Relaxed structures: Fm-3m ThN(100) on P63/mcm Zr5Al3C(10-10)

10 cells of ThN(100) on 3 of Zr5Al3C(10-10), with [01-3] along [1-210]; the film is strained by +3.3% and +1.7% in the plane and −1.4% along its normal. The learned potential PET-MAD placed the film on the substrate, for up to three pairs of terminations. DFT then relaxed up to 6 Å on each side of the interface, with the rest of the substrate held and the rest of the film rigid, and the same atoms of each slab alone.

The interface (36 Al, 12 C, 50 N, 50 Th and 60 Zr atoms), relaxed in r2SCAN+rVV10:
208
Lattice="0 8.2969 0 -16.8505 0 0 0 0 38.4" pbc="T T F"
Al -15.448 2.499 6.586
Al -9.831 2.499 6.586
Al -4.214 2.499 6.586
Al -12.64 5.797 6.592
Al -7.023 5.797 6.592
Al -1.407 5.797 6.592
Zr -14.044 0.001 7.084
Zr -8.427 0.001 7.084
Zr -2.811 0.001 7.084
Zr -16.844 8.296 7.088
Zr -11.227 8.296 7.088
Zr -5.61 8.296 7.088
Zr -12.634 3.215 7.908
Zr -7.018 3.215 7.908
Zr -1.401 3.215 7.908
Zr -15.441 5.079 7.908
Zr -9.824 5.079 7.908
Zr -4.207 5.079 7.908
Al -12.639 0.798 9.448
Al -7.022 0.798 9.448
Al -1.406 0.798 9.448
Zr -15.444 2.278 9.457
Zr -9.827 2.278 9.457
Zr -4.21 2.278 9.457
C -14.041 4.147 9.488
C -11.233 4.146 9.49
C -8.424 4.147 9.488
C -5.616 4.146 9.49
C -2.807 4.147 9.488
C 0.001 4.146 9.49
Zr -12.633 6.014 9.458
Zr -7.017 6.014 9.458
Zr -1.4 6.014 9.458
Al -15.444 7.496 9.452
Al -9.827 7.496 9.452
Al -4.21 7.496 9.452
Zr -12.636 3.213 11.082
Zr -7.02 3.213 11.082
Zr -1.403 3.213 11.082
Zr -15.444 5.08 11.082
Zr -9.827 5.08 11.082
Zr -4.21 5.08 11.082
Zr -14.042 0 11.851
Zr -11.234 0 11.851
Zr -8.425 0 11.851
Zr -5.617 0 11.851
Zr -2.808 0 11.851
Zr 0 0 11.851
Al -15.446 2.486 12.334
Al -9.829 2.486 12.334
Al -4.213 2.486 12.334
Al -12.638 5.811 12.334
Al -7.021 5.811 12.334
Al -1.404 5.811 12.334
Al -12.638 1.662 13.762
Al -7.021 1.662 13.762
Al -1.404 1.662 13.762
Al -15.446 6.635 13.762
Al -9.829 6.635 13.762
Al -4.213 6.635 13.762
Zr -14.042 4.148 14.246
Zr -11.234 4.148 14.246
Zr -8.425 4.148 14.246
Zr -5.617 4.148 14.246
Zr -2.808 4.148 14.246
Zr 0 4.148 14.246
Zr -15.425 0.923 14.998
Zr -9.851 0.889 15.037
Zr -4.228 1.012 15.032
Zr -12.623 7.285 15.032
Zr -7 7.409 15.037
Zr -1.426 7.374 14.999
Zr -1.377 1.899 16.536
Zr -15.475 6.399 16.536
C -8.426 0.001 16.649
C 0 0.001 16.573
C -2.804 0.092 16.625
Zr -12.624 1.738 16.564
Zr -4.228 6.559 16.562
C -14.047 8.204 16.625
C -5.616 0.151 16.69
Zr -7.08 1.917 16.656
Al -15.146 3.312 16.651
Al -10.097 3.279 16.677
Al -6.755 5.019 16.677
Al -1.707 4.985 16.652
Zr -9.771 6.381 16.655
C -11.236 8.147 16.689
Al -4.272 3.534 16.826
Al -12.579 4.762 16.824
Zr -9.864 0.843 18.222
Zr -15.446 0.93 18.176
Zr -4.149 1.036 18.249
Zr -12.699 7.258 18.247
Zr -1.402 7.368 18.178
Zr -6.989 7.455 18.222
Zr 0.001 4.15 18.625
Zr -8.428 4.152 18.683
Al -1.209 1.702 19.214
Al -15.638 6.599 19.214
Al -12.685 1.564 19.32
Al -4.165 6.727 19.315
Zr -2.817 3.89 19.486
Zr -14.038 4.406 19.481
Zr -11.089 3.771 19.583
Zr -5.771 4.529 19.584
Al -7.39 1.711 19.918
Al -9.471 6.591 19.918
Th -10.22 0.866 21.776
Th -6.645 7.438 21.776
Th -4.957 2.449 21.935
N -10.953 3.431 21.933
N -2.571 3.425 21.948
Th -8.431 4.151 21.897
Th -0.007 4.152 21.871
N -5.911 4.873 21.932
Th -11.907 5.855 21.934
Th -1.698 0.753 21.961
N -7.548 1.593 21.97
Th -13.517 2.486 22.049
N -14.287 4.878 21.95
N -9.315 6.71 21.97
Th -15.165 7.555 21.96
Th -3.348 5.821 22.05
N -4.194 0.042 22.205
N -12.664 8.267 22.203
N -16.039 1.531 22.258
N -0.84 6.769 22.259
N -10.085 0.83 24.306
N -0.008 4.154 24.338
N -6.781 7.476 24.305
N -1.703 0.829 24.414
Th -7.594 1.644 24.446
N -5.056 2.498 24.43
N -8.433 4.153 24.37
N -11.809 5.806 24.429
Th -9.27 6.662 24.445
N -15.162 7.478 24.412
Th -12.616 0.016 24.548
N -13.482 2.528 24.491
Th -10.952 3.33 24.461
Th -2.536 3.314 24.486
Th -14.329 4.993 24.484
Th -5.912 4.976 24.46
N -3.382 5.778 24.492
Th -4.25 8.289 24.548
Th -16.029 1.693 24.562
Th -0.833 6.614 24.562
N -12.645 0.004 27.021
N -4.22 0.004 27.021
Th -10.117 0.834 27.021
Th -1.692 0.834 27.021
N -16.015 1.664 27.021
N -7.59 1.664 27.021
Th -13.487 2.494 27.021
Th -5.062 2.494 27.021
N -10.96 3.323 27.021
N -2.535 3.323 27.021
Th -8.432 4.153 27.021
Th -0.007 4.153 27.021
N -14.33 4.983 27.021
N -5.905 4.983 27.021
Th -11.802 5.812 27.021
Th -3.377 5.812 27.021
N -9.275 6.642 27.021
N -0.85 6.642 27.021
Th -15.172 7.472 27.021
Th -6.747 7.472 27.021
Th -12.64 0.004 29.487
Th -4.215 0.004 29.487
Th -16.01 1.663 29.487
Th -7.585 1.663 29.487
Th -10.955 3.323 29.487
Th -2.53 3.323 29.487
Th -14.325 4.982 29.487
Th -5.9 4.982 29.487
Th -9.27 6.641 29.487
Th -0.845 6.641 29.487
N -10.116 0.833 29.631
N -1.69 0.833 29.631
N -13.486 2.493 29.631
N -5.06 2.493 29.631
N -8.431 4.152 29.631
N -0.005 4.152 29.631
N -11.801 5.811 29.631
N -3.375 5.811 29.631
N -15.171 7.471 29.631
N -6.746 7.471 29.631
N -12.638 0.004 31.9
N -4.213 0.004 31.9
N -16.009 1.663 31.9
N -7.583 1.663 31.9
N -10.953 3.323 31.9
N -2.528 3.323 31.9
N -14.323 4.982 31.9
N -5.898 4.982 31.9
N -9.268 6.641 31.9
N -0.843 6.641 31.9
Th -10.113 0.834 31.962
Th -1.688 0.834 31.962
Th -13.483 2.493 31.962
Th -5.058 2.493 31.962
Th -8.428 4.152 31.962
Th -0.003 4.152 31.962
Th -11.798 5.812 31.962
Th -3.373 5.812 31.962
Th -15.168 7.471 31.962
Th -6.743 7.471 31.962

The strained slab of Fm-3m ThN(100) alone (50 N and 50 Th atoms), relaxed in r2SCAN+rVV10:
100
Lattice="0 8.2969 0 -16.8505 0 0 0 0 23.04" pbc="T T F"
N -10.949 3.364 6.427
N -12.538 0.017 6.516
N -16.082 1.635 6.458
Th -5.072 2.497 6.482
Th -8.567 4.126 6.532
Th -16.826 4.159 6.534
N -14.425 5 6.525
Th -11.801 5.786 6.526
Th -3.377 5.807 6.506
N -0.725 6.674 6.513
Th -15.208 7.482 6.53
Th -6.73 7.511 6.491
Th -10.224 0.84 6.551
Th -1.575 0.849 6.555
N -7.383 1.627 6.577
Th -13.481 2.507 6.568
N -2.595 3.437 6.576
N -5.709 4.997 6.62
N -9.427 6.511 6.563
N -4.474 8.271 6.597
N -5.071 2.507 8.798
N -3.402 5.806 8.826
N -6.745 7.468 8.809
N -10.143 0.789 8.922
N -1.706 0.852 8.908
N -8.421 4.168 8.86
N -0.012 4.18 8.899
N -11.808 5.845 8.908
N -15.178 7.446 8.906
Th -12.674 0.019 9.05
Th -4.189 0.018 9.041
Th -16.01 1.673 9.041
Th -7.643 1.666 9.033
N -13.506 2.496 8.953
Th -10.984 3.307 9.037
Th -2.511 3.317 9.047
Th -14.323 4.973 9.049
Th -9.283 6.642 9.049
Th -0.86 6.66 9.045
Th -5.93 4.979 9.052
N -12.653 0.006 11.527
N -4.228 0.006 11.527
Th -10.126 0.836 11.527
Th -1.7 0.836 11.527
N -16.023 1.666 11.527
N -7.598 1.666 11.527
Th -13.496 2.495 11.527
Th -5.07 2.495 11.527
N -10.968 3.325 11.527
N -2.543 3.325 11.527
Th -8.441 4.155 11.527
Th -0.015 4.155 11.527
N -14.338 4.984 11.527
N -5.913 4.984 11.527
Th -11.811 5.814 11.527
Th -3.385 5.814 11.527
N -9.283 6.644 11.527
N -0.858 6.644 11.527
Th -15.181 7.473 11.527
Th -6.756 7.473 11.527
Th -12.649 0.006 13.992
Th -4.223 0.006 13.992
Th -16.019 1.665 13.992
Th -7.593 1.665 13.992
Th -10.963 3.324 13.992
Th -2.538 3.324 13.992
Th -14.334 4.984 13.992
Th -5.908 4.984 13.992
Th -9.278 6.643 13.992
Th -0.853 6.643 13.992
N -10.124 0.835 14.136
N -1.699 0.835 14.136
N -13.494 2.494 14.136
N -5.069 2.494 14.136
N -8.439 4.154 14.136
N -0.014 4.154 14.136
N -11.809 5.813 14.136
N -3.384 5.813 14.136
N -15.179 7.473 14.136
N -6.754 7.473 14.136
N -12.647 0.006 16.405
N -4.221 0.006 16.405
N -16.017 1.665 16.405
N -7.592 1.665 16.405
N -10.962 3.324 16.405
N -2.536 3.324 16.405
N -14.332 4.984 16.405
N -5.907 4.984 16.405
N -9.277 6.643 16.405
N -0.851 6.643 16.405
Th -10.121 0.835 16.467
Th -1.696 0.835 16.467
Th -13.491 2.495 16.467
Th -5.066 2.495 16.467
Th -8.436 4.154 16.467
Th -0.011 4.154 16.467
Th -11.806 5.814 16.467
Th -3.381 5.814 16.467
Th -15.176 7.473 16.467
Th -6.751 7.473 16.467
